Relaxed structures: Fd-3m LiGa(111) on P-3m1 Sm2O2S(0001)

3 cells of LiGa(111) on 4 of Sm2O2S(0001), with [11-2] along [11-20]; the film is strained by +3.5% and +3.5% in the plane and −0.5% along its normal. The learned potential PET-MAD placed the film on the substrate, for up to three pairs of terminations. DFT then relaxed up to 6 Å on each side of the interface, with the rest of the substrate held and the rest of the film rigid, and the same atoms of each slab alone.

The interface (24 Ga, 24 Li, 24 O, 12 S and 24 Sm atoms), relaxed in r2SCAN+rVV10:
108
Lattice="7.7838 0 0 -3.8919 6.741 0 0 0 48" pbc="T T F"
O -0.001 2.246 7.458
O 3.891 2.246 7.458
O -1.946 5.616 7.458
O 1.945 5.616 7.458
Sm 1.945 1.122 8.014
Sm 5.837 1.122 8.014
Sm -0.001 4.492 8.014
Sm 3.891 4.492 8.014
S 3.889 0.001 9.863
S 7.781 0.001 9.863
S 1.944 3.371 9.863
S 5.835 3.371 9.863
Sm -0.004 2.245 11.709
Sm 3.888 2.245 11.709
Sm -1.95 5.616 11.709
Sm 1.942 5.616 11.709
O 1.946 1.123 12.245
O 5.838 1.123 12.245
O 0 4.494 12.245
O 3.892 4.494 12.245
O 0 2.247 13.98
O 3.892 2.247 13.98
O -1.946 5.617 13.98
O 1.946 5.617 13.98
Sm 1.946 1.123 14.583
Sm 5.838 1.123 14.583
Sm 0 4.494 14.583
Sm 3.892 4.494 14.583
S 0 0 16.473
S 3.892 0 16.473
S -1.946 3.37 16.473
S 1.946 3.37 16.473
Sm 0 2.247 18.362
Sm 3.892 2.247 18.362
Sm -1.946 5.617 18.362
Sm 1.946 5.617 18.362
O 1.946 1.123 18.965
O 5.838 1.123 18.965
O 0 4.494 18.965
O 3.892 4.494 18.965
O 0 2.247 20.7
O 3.892 2.247 20.7
O -1.946 5.617 20.7
O 1.946 5.617 20.7
Sm 1.946 1.123 21.295
Sm 5.837 1.126 21.301
Sm -0.001 4.492 21.301
Sm 3.894 4.494 21.301
S 0.039 0.028 23.184
S 3.848 0.019 23.183
S 1.95 3.322 23.184
S -1.946 3.37 23.183
Sm 1.947 5.617 25.023
Sm 3.97 2.173 25.088
Sm 0.025 2.351 25.091
Sm -2.048 5.587 25.092
O 5.954 1.104 25.521
O 3.817 4.402 25.521
O -0.041 4.605 25.522
O 1.947 1.125 25.92
Li 6.256 1.032 27.302
Li 3.605 4.171 27.301
Li -0.133 4.9 27.303
Ga 1.944 1.117 28.118
Ga -1.945 3.368 28.287
Ga 1.947 5.615 28.426
Ga 4.468 1.128 29.118
Ga 0.672 3.297 29.117
Ga -3.2 5.663 29.116
Li 7.056 1.107 29.953
Li 3.273 3.436 29.952
Li -0.604 5.547 29.954
Li 1.944 1.116 30.812
Li 5.832 3.358 30.943
Li 1.942 5.604 31.022
Ga 4.482 1.125 31.786
Ga 0.663 3.306 31.786
Ga -3.208 5.65 31.784
Ga 7.133 1.115 32.715
Ga 3.241 3.362 32.715
Ga -0.651 5.609 32.715
Li 1.944 1.115 33.591
Li 5.835 3.362 33.591
Li 1.943 5.609 33.591
Li 4.538 1.115 34.468
Li 0.646 3.362 34.468
Li 4.538 5.609 34.468
Ga 7.131 1.115 35.345
Ga 3.24 3.362 35.345
Ga -0.652 5.609 35.345
Ga 1.943 1.113 36.261
Ga 5.835 3.36 36.261
Ga 1.943 5.607 36.261
Li 4.533 1.113 37.092
Li 0.641 3.36 37.092
Li 4.533 5.607 37.092
Li 7.131 1.114 38.036
Li 3.239 3.361 38.036
Li -0.653 5.608 38.036
Ga 1.947 1.117 39.05
Ga 5.839 3.364 39.05
Ga 1.947 5.611 39.05
Ga 4.543 1.117 39.754
Ga 0.651 3.364 39.754
Ga 4.543 5.611 39.754
Li 7.136 1.117 40.738
Li 3.244 3.364 40.738
Li -0.648 5.611 40.738

The strained slab of Fd-3m LiGa(111) alone (24 Ga and 24 Li atoms), relaxed in r2SCAN+rVV10:
48
Lattice="7.7838 0 0 -3.8919 6.741 0 0 0 26.88" pbc="T T F"
Li 7.131 1.125 6.599
Li 3.242 3.364 6.599
Li -0.647 5.615 6.598
Ga 1.945 1.117 7.644
Ga 5.838 3.366 7.644
Ga 1.947 5.612 7.645
Ga 4.537 1.111 8.377
Ga 0.645 3.357 8.376
Ga 4.537 5.604 8.376
Li 7.137 1.113 9.36
Li 3.242 3.362 9.359
Li -0.65 5.606 9.358
Li 1.947 1.112 10.348
Li 5.835 3.358 10.348
Li 1.943 5.606 10.35
Ga 4.538 1.112 11.168
Ga 0.646 3.358 11.168
Ga 4.538 5.606 11.168
Ga 7.136 1.118 12.123
Ga 3.244 3.365 12.123
Ga -0.647 5.612 12.123
Li 1.947 1.118 12.999
Li 5.839 3.365 12.999
Li 1.947 5.612 12.999
Li 4.542 1.118 13.877
Li 0.65 3.365 13.877
Li 4.542 5.612 13.877
Ga 7.135 1.118 14.754
Ga 3.243 3.365 14.754
Ga -0.649 5.612 14.754
Ga 1.946 1.116 15.669
Ga 5.838 3.363 15.669
Ga 1.946 5.61 15.669
Li 4.536 1.116 16.501
Li 0.644 3.363 16.501
Li 4.536 5.61 16.501
Li 7.135 1.117 17.445
Li 3.243 3.364 17.445
Li -0.649 5.611 17.445
Ga 1.95 1.12 18.458
Ga -1.942 3.367 18.458
Ga 1.95 5.614 18.458
Ga 4.547 1.119 19.162
Ga 0.655 3.366 19.162
Ga -3.237 5.614 19.162
Li -0.645 1.12 20.146
Li 3.247 3.367 20.146
Li -0.645 5.614 20.146
